Relaxed structures: Pnma TiB(001) on P-4m2 CdZnTe2(112) [zincblende (110)]

3 cells of TiB(001) on 1 of CdZnTe2(112), with [100] along [1-10]; the film is strained by +2.7% and −2.2% in the plane and −0.2% along its normal. The learned potential PET-MAD placed the film on the substrate, for up to three pairs of terminations. DFT then relaxed up to 6 Å on each side of the interface, with the rest of the substrate held and the rest of the film rigid, and the same atoms of each slab alone.

The interface (36 B, 10 Cd, 20 Te, 36 Ti and 10 Zn atoms), relaxed in r2SCAN+rVV10:
112
Lattice="6.2657 0 0 0 8.9427 0 0 0 48" pbc="T T F"
Te 1.535 8.486 6.843
Te 1.324 4.248 7.006
Cd 2.679 1.925 7.657
Zn 2.688 6.335 7.695
Cd 0.087 8.62 9.248
Zn 0.023 4.149 9.287
Te 4.729 6.304 9.287
Te 4.747 1.997 9.485
Te 1.564 4.096 11.471
Zn 3.133 1.951 11.585
Cd 3.133 6.423 11.585
Te 1.566 8.753 11.678
Te 4.699 1.897 13.728
Cd 0 4.228 13.821
Zn 0 8.699 13.821
Te 4.699 6.558 13.913
Te 1.566 8.645 15.963
Cd 3.133 2.033 16.056
Te 1.566 4.362 16.149
Zn 3.133 6.504 16.056
Te 4.699 6.45 18.198
Zn 0 4.309 18.291
Cd 0 8.78 18.291
Te 4.699 2.167 18.384
Te 1.566 4.255 20.434
Zn 3.133 2.114 20.526
Cd 3.133 6.585 20.526
Te 1.566 8.915 20.619
Te 4.832 6.673 22.723
Zn 6.227 8.927 22.722
Te 4.603 2.049 22.762
Cd 0.038 4.262 22.793
Zn 3.03 6.618 24.575
Te 1.579 8.775 24.815
Te 1.602 4.5 25.124
Cd 3.175 2.145 25.279
Te 4.61 6.47 26.832
Te 5.296 2.172 27.242
Cd 0.494 8.29 27.348
Zn 0.616 4.98 27.632
Ti 3.286 8.039 28.744
Ti 3.16 2.064 28.805
Ti 3.286 5.012 28.756
B 1.583 0.579 29.038
B 1.571 3.553 29.023
B 1.593 6.531 28.988
B 1.135 2.066 29.797
B 1.154 5.048 29.838
Ti 5.596 6.538 29.819
B 1.16 8.02 29.827
Ti 5.586 0.59 29.852
Ti 5.593 3.552 29.854
Ti 2.467 0.55 31.076
B 4.276 2.066 31.095
Ti 2.465 3.573 31.076
B 4.291 5.046 31.08
Ti 2.476 6.537 31.056
B 4.291 8.027 31.078
B 4.66 0.572 32.008
B 4.659 3.558 32.011
B 4.663 6.537 31.995
Ti 0.205 2.065 32.113
Ti 0.214 5.051 32.112
Ti 0.216 8.021 32.109
Ti 3.352 2.065 33.286
Ti 3.351 5.048 33.285
Ti 3.351 8.024 33.285
B 1.528 0.575 33.387
B 1.528 3.555 33.387
B 1.527 6.536 33.388
B 1.155 2.065 34.289
B 1.155 5.046 34.289
B 1.155 8.027 34.289
Ti 5.591 0.574 34.383
Ti 5.591 3.555 34.383
Ti 5.591 6.536 34.383
Ti 2.457 0.574 35.56
Ti 2.457 3.555 35.56
Ti 2.457 6.535 35.56
B 4.288 2.066 35.651
B 4.288 5.046 35.651
B 4.288 8.027 35.651
B 4.655 0.576 36.55
B 4.655 3.557 36.55
B 4.655 6.538 36.55
Ti 0.224 2.066 36.647
Ti 0.224 5.047 36.647
Ti 0.224 8.028 36.647
Ti 3.358 2.065 37.827
Ti 3.358 5.046 37.827
Ti 3.358 8.027 37.827
B 1.536 0.576 37.925
B 1.536 3.557 37.925
B 1.536 6.538 37.925
B 1.165 2.067 38.829
B 1.165 5.048 38.829
B 1.165 8.029 38.829
Ti 5.616 0.575 38.87
Ti 5.616 3.556 38.87
Ti 5.616 6.537 38.87
Ti 2.47 0.574 40.106
Ti 2.47 3.555 40.106
Ti 2.47 6.536 40.106
B 4.264 2.067 40.213
B 4.264 5.048 40.213
B 4.264 8.029 40.213
B 4.725 0.576 40.91
B 4.725 3.557 40.91
B 4.725 6.538 40.91
Ti 0.046 2.068 41.186
Ti 0.046 5.049 41.186
Ti 0.046 8.03 41.186

The strained slab of Pnma TiB(001) alone (36 B and 36 Ti atoms), relaxed in r2SCAN+rVV10:
72
Lattice="6.2657 0 0 0 8.9427 0 0 0 25.6" pbc="T T F"
Ti 3.198 2.064 6.54
Ti 3.198 5.045 6.54
Ti 3.198 8.026 6.54
B 1.645 0.574 6.88
B 1.645 3.555 6.88
B 1.645 6.535 6.88
B 1.161 2.064 7.591
B 1.161 5.045 7.591
B 1.161 8.026 7.591
Ti 5.614 0.574 7.671
Ti 5.614 3.555 7.671
Ti 5.614 6.535 7.671
Ti 2.478 0.574 8.928
B 4.284 2.064 8.908
Ti 2.478 3.555 8.928
B 4.284 5.045 8.908
Ti 2.478 6.535 8.928
B 4.284 8.026 8.908
B 4.659 0.574 9.824
B 4.659 3.555 9.824
B 4.659 6.535 9.824
Ti 0.217 2.064 9.923
Ti 0.216 5.045 9.923
Ti 0.217 8.026 9.923
Ti 3.358 2.064 11.116
Ti 3.358 5.045 11.116
Ti 3.358 8.026 11.116
B 1.523 0.574 11.219
B 1.523 3.555 11.219
B 1.523 6.536 11.219
B 1.153 2.064 12.118
B 1.153 5.045 12.118
B 1.153 8.026 12.118
Ti 5.589 0.573 12.211
Ti 5.589 3.554 12.211
Ti 5.589 6.535 12.211
Ti 2.454 0.573 13.389
Ti 2.454 3.554 13.389
Ti 2.454 6.535 13.389
B 4.285 2.065 13.48
B 4.285 5.046 13.48
B 4.285 8.027 13.48
B 4.653 0.575 14.379
B 4.653 3.556 14.379
B 4.653 6.537 14.379
Ti 0.221 2.066 14.476
Ti 0.221 5.046 14.476
Ti 0.221 8.027 14.476
Ti 3.356 2.064 15.655
Ti 3.356 5.045 15.655
Ti 3.356 8.026 15.655
B 1.534 0.575 15.754
B 1.534 3.556 15.754
B 1.534 6.537 15.754
Ti 5.614 0.574 16.699
B 1.163 2.066 16.658
Ti 5.614 3.555 16.699
B 1.163 5.047 16.658
Ti 5.614 6.536 16.699
B 1.163 8.028 16.658
Ti 2.467 0.574 17.935
Ti 2.467 3.555 17.935
Ti 2.467 6.535 17.935
B 4.262 2.066 18.042
B 4.262 5.047 18.042
B 4.262 8.028 18.042
B 4.722 0.576 18.739
B 4.722 3.557 18.739
B 4.722 6.537 18.739
Ti 0.044 2.067 19.015
Ti 0.044 5.048 19.015
Ti 0.044 8.029 19.015

The interface (36 B, 10 Cd, 20 Te, 36 Ti and 10 Zn atoms), relaxed in r2SCAN+rVV10:
112
Lattice="6.2657 0 0 0 8.9427 0 0 0 48" pbc="T T F"
Te 1.535 8.486 6.663
Te 1.324 4.248 6.827
Cd 2.679 1.925 7.477
Zn 2.688 6.335 7.515
Zn 0.023 4.149 9.108
Te 4.729 6.304 9.108
Cd 0.087 8.62 9.069
Te 4.747 1.997 9.305
Te 1.564 4.096 11.292
Zn 3.133 1.951 11.406
Cd 3.133 6.423 11.406
Te 1.566 8.753 11.499
Te 4.699 1.897 13.549
Cd 0 4.228 13.641
Zn 0 8.699 13.641
Te 4.699 6.558 13.734
Te 1.566 8.645 15.784
Cd 3.133 2.033 15.877
Zn 3.133 6.504 15.877
Te 1.566 4.362 15.969
Te 4.699 6.45 18.019
Zn 0 4.309 18.112
Cd 0 8.78 18.112
Te 4.699 2.167 18.204
Zn 3.133 2.114 20.347
Te 1.566 4.255 20.254
Cd 3.133 6.585 20.347
Te 1.566 8.915 20.44
Te 4.688 2.048 22.468
Cd 6.252 4.368 22.607
Te 4.717 6.716 22.633
Zn 6.248 8.865 22.553
Zn 3.119 6.699 24.733
Te 1.472 8.781 24.74
Cd 3.099 2.113 24.777
Te 1.63 4.519 24.918
Te 4.696 6.458 26.831
Te 4.872 2.518 26.927
Cd 0.163 8.862 27.25
Zn 0.912 4.513 27.451
Ti 3.251 1.573 28.92
Ti 3.413 4.529 28.883
Ti 3.24 7.474 28.921
B 1.561 0.052 29.087
B 1.583 3.104 29.083
B 1.567 5.945 29.076
Ti 0.075 1.577 29.889
Ti 0.096 7.468 29.953
Ti 0.09 4.53 30.087
B 4.506 0.053 30.218
B 4.517 3.045 30.283
B 4.52 6.01 30.276
B 4.173 1.54 31.086
B 4.167 4.527 31.123
B 4.172 7.513 31.089
Ti 2.338 0.057 31.202
Ti 2.355 3.045 31.215
Ti 2.354 6.005 31.213
Ti 5.494 0.056 32.33
B 1.036 1.547 32.438
Ti 5.494 3.031 32.361
B 1.033 4.526 32.447
Ti 5.491 6.021 32.363
B 1.035 7.508 32.434
B 1.401 0.055 33.358
Ti 3.241 1.544 33.44
B 1.403 3.035 33.369
B 1.403 6.019 33.369
Ti 3.239 7.51 33.442
Ti 3.232 4.527 33.451
Ti 0.1 1.546 34.615
Ti 0.1 4.527 34.615
Ti 0.1 7.507 34.615
B 4.534 0.057 34.707
B 4.534 3.037 34.707
B 4.534 6.018 34.707
B 4.164 1.547 35.618
B 4.164 4.528 35.618
B 4.164 7.508 35.618
Ti 2.335 0.054 35.709
Ti 2.335 3.035 35.709
Ti 2.335 6.016 35.709
Ti 5.45 0.055 36.865
Ti 5.45 3.036 36.865
Ti 5.45 6.017 36.865
B 1.031 1.546 36.958
B 1.031 4.527 36.958
B 1.031 7.508 36.958
B 1.389 0.056 37.862
B 1.389 3.037 37.862
B 1.389 6.017 37.862
Ti 3.203 1.546 37.992
Ti 3.203 4.527 37.992
Ti 3.203 7.508 37.992
Ti 0.077 1.546 39.1
Ti 0.077 4.527 39.1
Ti 0.077 7.507 39.1
B 4.503 0.056 39.256
B 4.503 3.037 39.256
B 4.503 6.018 39.256
B 4.171 1.547 40.118
B 4.171 4.528 40.118
B 4.171 7.509 40.118
Ti 2.314 0.057 40.368
Ti 2.314 3.038 40.368
Ti 2.314 6.019 40.368
B 0.875 1.546 41.227
B 0.875 4.526 41.227
B 0.875 7.507 41.227
Ti 5.542 0.057 41.356
Ti 5.542 3.038 41.356
Ti 5.542 6.019 41.356

The strained slab of Pnma TiB(001) alone (36 B and 36 Ti atoms), relaxed in r2SCAN+rVV10:
72
Lattice="6.2657 0 0 0 8.9427 0 0 0 25.6" pbc="T T F"
Ti 3.174 1.555 6.607
Ti 3.174 4.536 6.607
Ti 3.174 7.517 6.607
B 1.552 0.065 6.751
B 1.552 3.046 6.751
B 1.552 6.027 6.751
Ti 0.078 1.555 7.579
Ti 0.078 4.536 7.579
Ti 0.078 7.517 7.579
B 4.495 0.065 7.847
B 4.495 3.046 7.847
B 4.495 6.027 7.847
B 4.155 1.555 8.713
B 4.155 4.536 8.713
B 4.155 7.517 8.713
Ti 2.329 0.065 8.868
Ti 2.329 3.046 8.868
Ti 2.329 6.027 8.868
Ti 5.476 0.065 9.971
Ti 5.476 3.046 9.971
Ti 5.476 6.027 9.971
B 1.014 1.555 10.086
B 1.014 4.536 10.086
B 1.014 7.517 10.086
B 1.379 0.065 11.014
B 1.379 3.046 11.014
B 1.379 6.027 11.014
Ti 3.228 1.555 11.074
Ti 3.228 4.536 11.074
Ti 3.228 7.517 11.074
B 4.512 0.066 12.343
Ti 0.078 1.555 12.251
B 4.512 3.047 12.343
Ti 0.078 4.536 12.251
B 4.512 6.028 12.343
Ti 0.078 7.517 12.251
Ti 2.312 0.064 13.345
B 4.142 1.556 13.254
Ti 2.312 3.045 13.345
B 4.142 4.537 13.254
Ti 2.312 6.026 13.345
B 4.142 7.518 13.254
Ti 5.428 0.065 14.501
Ti 5.428 3.046 14.501
Ti 5.428 6.026 14.501
B 1.008 1.555 14.594
B 1.008 4.536 14.594
B 1.008 7.517 14.594
B 1.367 0.065 15.498
B 1.367 3.046 15.498
B 1.367 6.027 15.498
Ti 3.181 1.555 15.628
Ti 3.181 4.536 15.628
Ti 3.181 7.517 15.628
Ti 0.055 1.555 16.736
Ti 0.055 4.536 16.736
Ti 0.055 7.517 16.736
B 4.481 0.066 16.892
B 4.481 3.046 16.892
B 4.481 6.027 16.892
B 4.149 1.556 17.753
B 4.149 4.537 17.753
B 4.149 7.518 17.753
Ti 2.292 0.066 18.004
Ti 2.292 3.047 18.004
Ti 2.292 6.028 18.004
B 0.853 1.555 18.863
B 0.853 4.536 18.863
B 0.853 7.517 18.863
Ti 5.52 0.066 18.991
Ti 5.52 3.047 18.991
Ti 5.52 6.028 18.991

The interface (36 B, 10 Cd, 20 Te, 36 Ti and 10 Zn atoms), relaxed in r2SCAN+rVV10:
112
Lattice="6.2657 0 0 0 8.9427 0 0 0 48" pbc="T T F"
Te 1.535 8.486 6.624
Te 1.324 4.248 6.787
Cd 2.679 1.925 7.438
Zn 2.688 6.335 7.476
Cd 0.087 8.62 9.03
Zn 0.023 4.149 9.068
Te 4.729 6.304 9.068
Te 4.747 1.997 9.266
Te 1.564 4.096 11.252
Zn 3.133 1.951 11.367
Cd 3.133 6.423 11.367
Te 1.566 8.753 11.459
Te 4.699 1.897 13.509
Cd 0 4.228 13.602
Zn 0 8.699 13.602
Te 4.699 6.558 13.695
Te 1.566 8.645 15.744
Cd 3.133 2.033 15.837
Zn 3.133 6.504 15.837
Te 1.566 4.362 15.93
Te 4.699 6.45 17.98
Zn 0 4.309 18.073
Cd 0 8.78 18.073
Te 4.699 2.167 18.165
Te 1.566 4.255 20.215
Zn 3.133 2.114 20.308
Cd 3.133 6.585 20.308
Te 1.566 8.915 20.401
Te 4.716 2.018 22.426
Cd 6.242 4.358 22.545
Te 4.764 6.741 22.572
Zn 0.075 8.871 22.592
Zn 3.139 6.701 24.628
Cd 3.096 2.078 24.716
Te 1.717 4.506 24.747
Te 1.502 8.751 24.849
Te 5.069 2.443 26.723
Te 4.844 6.409 26.686
Zn 0.452 4.548 27.068
Cd 0.156 8.859 27.499
B 1.95 4.473 28.52
B 1.976 1.51 28.616
B 1.948 7.439 28.595
Ti 4.109 4.47 28.929
B 2.206 0.003 28.999
Ti 4.075 1.498 29.061
B 2.157 2.991 29.085
B 2.145 5.962 29.083
Ti 4.046 7.448 29.068
Ti 0.57 4.473 30.229
Ti 0.555 1.509 30.282
Ti 0.554 7.442 30.287
B 5.065 0.001 30.49
B 5.072 2.985 30.464
B 5.071 5.961 30.458
Ti 2.859 0.005 31.313
B 4.688 1.498 31.308
Ti 2.884 2.984 31.334
B 4.685 4.473 31.269
Ti 2.879 5.959 31.331
B 4.686 7.447 31.306
Ti 6.026 2.992 32.549
Ti 6.025 5.954 32.548
Ti 6.031 0.002 32.554
B 1.581 1.496 32.593
B 1.583 4.473 32.594
B 1.582 7.451 32.592
B 1.952 0.002 33.513
B 1.953 2.983 33.516
B 1.952 5.963 33.516
Ti 3.771 1.492 33.613
Ti 3.774 4.473 33.613
Ti 3.771 7.455 33.613
Ti 0.65 1.492 34.781
Ti 0.65 4.473 34.781
Ti 0.65 7.454 34.781
B 5.084 0.003 34.873
B 5.084 2.984 34.873
B 5.084 5.965 34.873
B 4.714 1.493 35.784
B 4.714 4.474 35.784
B 4.714 7.455 35.784
Ti 2.885 0.001 35.875
Ti 2.885 2.982 35.875
Ti 2.885 5.963 35.875
Ti 6.004 0.002 37.036
Ti 6.004 2.983 37.036
Ti 6.004 5.963 37.036
B 1.571 1.492 37.119
B 1.571 4.473 37.119
B 1.571 7.454 37.119
B 1.941 0.002 38.019
B 1.941 2.983 38.019
B 1.941 5.964 38.019
Ti 3.748 1.491 38.164
Ti 3.748 4.472 38.164
Ti 3.748 7.453 38.164
Ti 0.655 1.492 39.309
Ti 0.655 4.473 39.309
Ti 0.655 7.454 39.309
B 5.058 0.002 39.384
B 5.058 2.983 39.384
B 5.058 5.963 39.384
B 4.721 1.492 40.323
B 4.721 4.473 40.323
B 4.721 7.454 40.323
Ti 2.897 0.001 40.417
Ti 2.897 2.982 40.417
Ti 2.897 5.963 40.417
Ti 6.029 -0.001 41.438
Ti 6.029 2.98 41.438
Ti 6.029 5.961 41.438

The strained slab of Pnma TiB(001) alone (36 B and 36 Ti atoms), relaxed in r2SCAN+rVV10:
72
Lattice="6.2657 0 0 0 8.9427 0 0 0 26.88" pbc="T T F"
B 1.983 1.486 7.056
B 1.983 4.466 7.056
B 1.983 7.447 7.056
B 2.166 2.976 7.48
B 2.166 5.957 7.48
B 2.166 8.938 7.48
Ti 4.067 1.486 7.624
Ti 4.068 4.466 7.623
Ti 4.067 7.447 7.623
Ti 0.591 1.485 8.745
Ti 0.591 4.466 8.745
Ti 0.591 7.447 8.745
B 5.122 2.976 8.971
B 5.122 5.957 8.971
B 5.122 8.938 8.971
B 4.742 1.485 9.817
Ti 2.913 2.976 9.794
B 4.742 4.466 9.817
Ti 2.913 5.957 9.794
B 4.742 7.447 9.817
Ti 2.913 8.938 9.794
B 1.637 1.485 11.091
Ti 6.092 2.976 11.051
B 1.637 4.466 11.091
Ti 6.092 5.957 11.051
B 1.637 7.447 11.091
Ti 6.092 8.938 11.051
B 2.012 2.976 12.009
B 2.012 5.957 12.009
B 2.012 8.938 12.009
Ti 3.825 1.486 12.114
Ti 3.825 4.466 12.114
Ti 3.825 7.447 12.114
Ti 0.707 1.485 13.277
Ti 0.707 4.466 13.277
Ti 0.707 7.447 13.277
B 5.141 2.977 13.368
B 5.141 5.958 13.368
B 5.141 8.939 13.368
B 4.771 1.486 14.279
B 4.771 4.467 14.279
B 4.771 7.448 14.279
Ti 2.942 2.975 14.371
Ti 2.942 5.956 14.371
Ti 2.942 8.937 14.371
Ti 6.061 2.976 15.532
Ti 6.061 5.957 15.532
Ti 6.061 8.937 15.532
B 1.628 1.486 15.615
B 1.628 4.466 15.615
B 1.628 7.447 15.615
B 1.998 2.976 16.514
B 1.998 5.957 16.514
B 1.998 8.938 16.514
Ti 3.805 1.484 16.659
Ti 3.805 4.465 16.659
Ti 3.805 7.446 16.659
Ti 0.712 1.485 17.805
Ti 0.712 4.466 17.805
Ti 0.712 7.447 17.805
B 5.114 2.976 17.88
B 5.114 5.957 17.88
B 5.114 8.937 17.88
B 4.778 1.485 18.819
B 4.778 4.466 18.819
B 4.778 7.447 18.819
Ti 2.954 2.975 18.913
Ti 2.954 5.956 18.913
Ti 2.954 8.937 18.913
Ti 6.085 2.973 19.934
Ti 6.085 5.954 19.934
Ti 6.085 8.935 19.934
